Relaxed point defects in Zr4Ni2Mn3RuFe2 (Amm2)

Each is one defect in a periodic cell, named by the atoms that it adds and removes. Nearby atoms may have rearranged, and its site needn't be the most stable one. Unless it was free, the lattice is the bulk crystal's, which may come from another functional.

One Zr vacancy (Fe8Mn12Ni8Ru4Zr15, net moment 53.4 μB), relaxed in r2SCAN:
47
Lattice="-8.1826 5.0919 0 8.1826 5.0919 0 0 -5.0919 -8.9822" pbc="T T T"
Ni -2.065 0 -8.979
Ni 1.998 0 -8.949
Mn 0.023 -3.816 -8.24
Mn -0.012 -1.278 -8.235
Mn -0.012 1.278 -8.235
Mn 0.023 3.816 -8.24
Zr 2.53 -2.576 -7.493
Zr -2.554 -2.546 -7.478
Zr -2.554 2.546 -7.478
Zr 2.53 2.576 -7.493
Ru -4.125 0 -7.4
Ru 4.081 0 -7.435
Mn -0.003 -2.551 -6
Zr -1.615 0 -5.961
Zr 1.563 0 -5.975
Mn -0.003 2.551 -6
Zr -1.572 5.092 -5.986
Zr 1.633 5.092 -5.727
Fe -4.115 1.323 -5.199
Fe 4.071 1.26 -5.218
Fe -4.112 3.832 -5.218
Fe 4.068 3.768 -5.199
Ni -2.057 2.531 -4.527
Ni 2.001 2.5 -4.518
Ni -6.181 2.592 -4.518
Ni 6.125 2.56 -4.527
Mn -0.033 -1.272 -3.74
Mn -0.033 1.272 -3.74
Mn -0.125 3.81 -3.742
Mn -0.125 6.374 -3.742
Zr -2.62 5.092 -2.971
Zr 5.349 5.092 -2.975
Zr 2.504 0 -2.929
Ru 4.081 2.487 -2.933
Ru -4.101 2.605 -2.933
Zr 1.652 2.777 -1.623
Zr 1.652 7.406 -1.623
Mn -0.012 0 -1.506
Zr -1.586 2.518 -1.499
Mn -0.16 5.092 -1.5
Zr -1.586 7.666 -1.499
Fe -4.119 3.805 -0.679
Fe 4.095 3.834 -0.67
Fe 4.095 6.349 -0.67
Fe -4.119 6.379 -0.679
Ni -6.162 5.092 -0.047
Ni 6.171 5.092 -0.009

One Mn vacancy (Fe8Mn11Ni8Ru4Zr16, net moment 48.4 μB), relaxed in r2SCAN:
47
Lattice="-8.1826 5.0919 0 8.1826 5.0919 0 0 -5.0919 -8.9822" pbc="T T T"
Mn 0 -3.753 -8.275
Mn 0 3.784 -8.255
Mn 0 1.103 -8.184
Zr -2.631 -2.531 -7.483
Zr 2.631 -2.531 -7.483
Zr -2.517 2.535 -7.482
Zr 2.517 2.535 -7.482
Ru -4.097 -0.001 -7.445
Ru 4.097 -0.001 -7.445
Mn 0 -2.493 -6.046
Mn 0 2.531 -6.017
Zr -1.567 5.113 -6.013
Zr 1.567 5.113 -6.013
Zr -1.609 0.013 -5.935
Zr 1.609 0.013 -5.935
Fe -4.089 1.278 -5.205
Fe 4.089 1.278 -5.205
Fe -4.078 3.81 -5.207
Fe 4.078 3.81 -5.207
Ni -2.019 2.542 -4.52
Ni 2.019 2.542 -4.52
Ni -6.162 2.55 -4.54
Ni 6.162 2.55 -4.54
Mn 0 -1.269 -3.76
Mn 0 3.822 -3.756
Mn 0 6.359 -3.753
Mn 0 1.267 -3.738
Zr -2.55 -0.011 -2.979
Zr 2.55 -0.011 -2.979
Zr -2.553 5.085 -3.008
Zr 2.553 5.085 -3.008
Ru -4.097 2.538 -2.95
Ru 4.097 2.538 -2.95
Mn 0 -0.001 -1.514
Zr -1.619 2.543 -1.518
Zr 1.619 2.543 -1.518
Mn 0 5.015 -1.475
Zr -1.569 7.612 -1.501
Zr 1.569 7.612 -1.501
Fe -4.129 3.813 -0.712
Fe 4.129 3.813 -0.712
Fe -4.085 6.352 -0.711
Fe 4.085 6.352 -0.711
Ni -2.06 5.072 -0.056
Ni 2.06 5.072 -0.056
Ni -6.171 5.107 -0.026
Ni 6.171 5.107 -0.026

One Fe vacancy (Fe7Mn12Ni8Ru4Zr16, net moment 48.1 μB), relaxed in r2SCAN:
47
Lattice="-8.1826 5.0919 0 8.1826 5.0919 0 0 -5.0919 -8.9822" pbc="T T T"
Mn 0.003 -3.804 -8.255
Mn -0.003 1.287 -8.255
Mn 0.003 -1.265 -8.248
Mn -0.003 3.827 -8.248
Zr -2.55 -2.573 -7.486
Zr 2.552 -2.547 -7.489
Ru 4.091 0.028 -7.456
Zr -2.552 2.545 -7.489
Zr 2.55 2.519 -7.486
Ru -4.091 -0.002 -7.448
Mn 0.003 -2.544 -6.014
Zr -1.58 -0.002 -6.007
Zr 1.572 0.004 -5.972
Mn -0.003 2.548 -6.014
Zr -1.572 5.096 -5.972
Zr 1.58 5.09 -6.007
Fe -4.091 1.288 -5.215
Fe 4.091 1.285 -5.194
Fe -4.091 3.822 -5.209
Fe 4.091 3.819 -5.208
Ni -6.157 2.553 -4.533
Ni -2.025 2.553 -4.533
Ni 2.026 2.552 -4.522
Ni 6.157 2.552 -4.522
Mn -0.004 -1.265 -3.756
Mn -0.003 1.277 -3.751
Mn 0.004 3.827 -3.756
Mn 0.003 6.369 -3.751
Zr -2.547 0.017 -3.01
Zr 2.546 -0.002 -2.984
Zr -2.546 5.09 -2.984
Zr 2.547 5.109 -3.01
Ru -4.091 2.579 -2.943
Ru 4.091 2.568 -2.932
Mn -0.014 0.004 -1.521
Zr -1.567 2.532 -1.504
Zr 1.574 2.552 -1.515
Mn 0.014 5.095 -1.521
Zr -1.574 7.644 -1.515
Zr 1.567 7.624 -1.504
Fe -4.091 3.821 -0.731
Fe 4.091 3.873 -0.683
Fe -4.091 6.373 -0.711
Ni -6.15 5.096 -0.039
Ni -2.033 5.096 -0.039
Ni 2.036 5.089 -0.012
Ni 6.146 5.089 -0.012

One Ni vacancy (Fe8Mn12Ni7Ru4Zr16, net moment 50.9 μB), relaxed in r2SCAN:
47
Lattice="-8.1826 5.0919 0 8.1826 5.0919 0 0 -5.0919 -8.9822" pbc="T T T"
Mn -0.007 -3.799 -8.229
Mn -0.005 -1.278 -8.249
Mn -0.005 1.278 -8.249
Mn -0.007 3.799 -8.229
Zr -2.551 -2.545 -7.493
Zr 2.558 -2.529 -7.471
Ru -4.18 0 -7.454
Zr -2.551 2.545 -7.493
Zr 2.558 2.529 -7.471
Ru 4.105 0 -7.444
Mn 0.006 -2.548 -6.009
Zr -1.606 0 -6.007
Zr 1.575 0 -6
Mn 0.006 2.548 -6.009
Zr -1.572 5.092 -5.985
Zr 1.589 5.092 -5.903
Fe -4.083 1.283 -5.199
Fe 4.098 1.28 -5.206
Fe -4.084 3.812 -5.206
Fe 4.1 3.808 -5.199
Ni -6.151 2.547 -4.521
Ni -2.014 2.547 -4.527
Ni 2.031 2.545 -4.521
Ni 6.168 2.545 -4.527
Mn 0.01 -1.271 -3.751
Mn 0.01 1.271 -3.751
Mn 0.001 3.822 -3.748
Mn 0.001 6.362 -3.748
Zr -2.527 0 -2.995
Zr 2.556 0 -3.035
Zr -2.562 5.092 -2.981
Zr 2.574 5.092 -2.987
Ru -4.079 2.549 -2.944
Ru 4.104 2.543 -2.944
Mn 0.033 0 -1.536
Zr -1.565 2.547 -1.503
Zr 1.575 2.61 -1.536
Mn -0.016 5.092 -1.512
Zr -1.565 7.637 -1.503
Zr 1.575 7.574 -1.536
Fe -4.157 3.827 -0.709
Fe 4.101 3.827 -0.714
Fe -4.157 6.357 -0.709
Fe 4.101 6.357 -0.714
Ni -2.058 5.092 -0.031
Ni 2.029 5.092 -0.026
Ni 6.187 5.092 -0.036

One Ru vacancy (Fe8Mn12Ni8Ru3Zr16, net moment 48.8 μB), relaxed in r2SCAN:
47
Lattice="-8.1826 5.0919 0 8.1826 5.0919 0 0 -5.0919 -8.9822" pbc="T T T"
Mn 0.018 -3.819 -8.241
Mn -0.018 -1.273 -8.241
Mn -0.018 1.273 -8.241
Mn 0.018 3.819 -8.241
Zr -2.541 -2.563 -7.491
Zr 2.541 -2.529 -7.491
Zr 2.541 2.529 -7.491
Zr -2.541 2.563 -7.491
Ru 4.091 0 -7.438
Mn 0 -2.546 -6.008
Zr -1.574 0 -6.001
Zr 1.572 0 -5.989
Mn 0 2.546 -6.008
Zr -1.572 5.092 -5.989
Zr 1.574 5.092 -6.001
Fe -4.091 1.26 -5.229
Fe 4.091 1.297 -5.203
Fe -4.091 3.795 -5.203
Fe 4.091 3.832 -5.229
Ni -6.152 2.547 -4.523
Ni -2.03 2.547 -4.523
Ni 2.03 2.544 -4.523
Ni 6.152 2.544 -4.523
Mn 0 -1.27 -3.752
Mn 0 1.27 -3.752
Mn 0 3.822 -3.752
Mn 0 6.362 -3.752
Zr -2.553 0 -3.002
Zr 2.556 0 -2.998
Zr -2.556 5.092 -2.998
Zr 2.553 5.092 -3.002
Ru -4.091 2.545 -2.938
Ru 4.091 2.547 -2.938
Mn 0.018 0 -1.511
Zr -1.57 2.538 -1.501
Zr 1.57 2.554 -1.501
Mn -0.018 5.092 -1.511
Zr -1.57 7.646 -1.501
Zr 1.57 7.63 -1.501
Fe -4.091 3.847 -0.69
Fe 4.091 3.816 -0.711
Fe -4.091 6.337 -0.69
Fe 4.091 6.368 -0.711
Ni -6.131 5.092 -0.041
Ni -2.052 5.092 -0.041
Ni 2.02 5.092 -0.029
Ni 6.163 5.092 -0.029
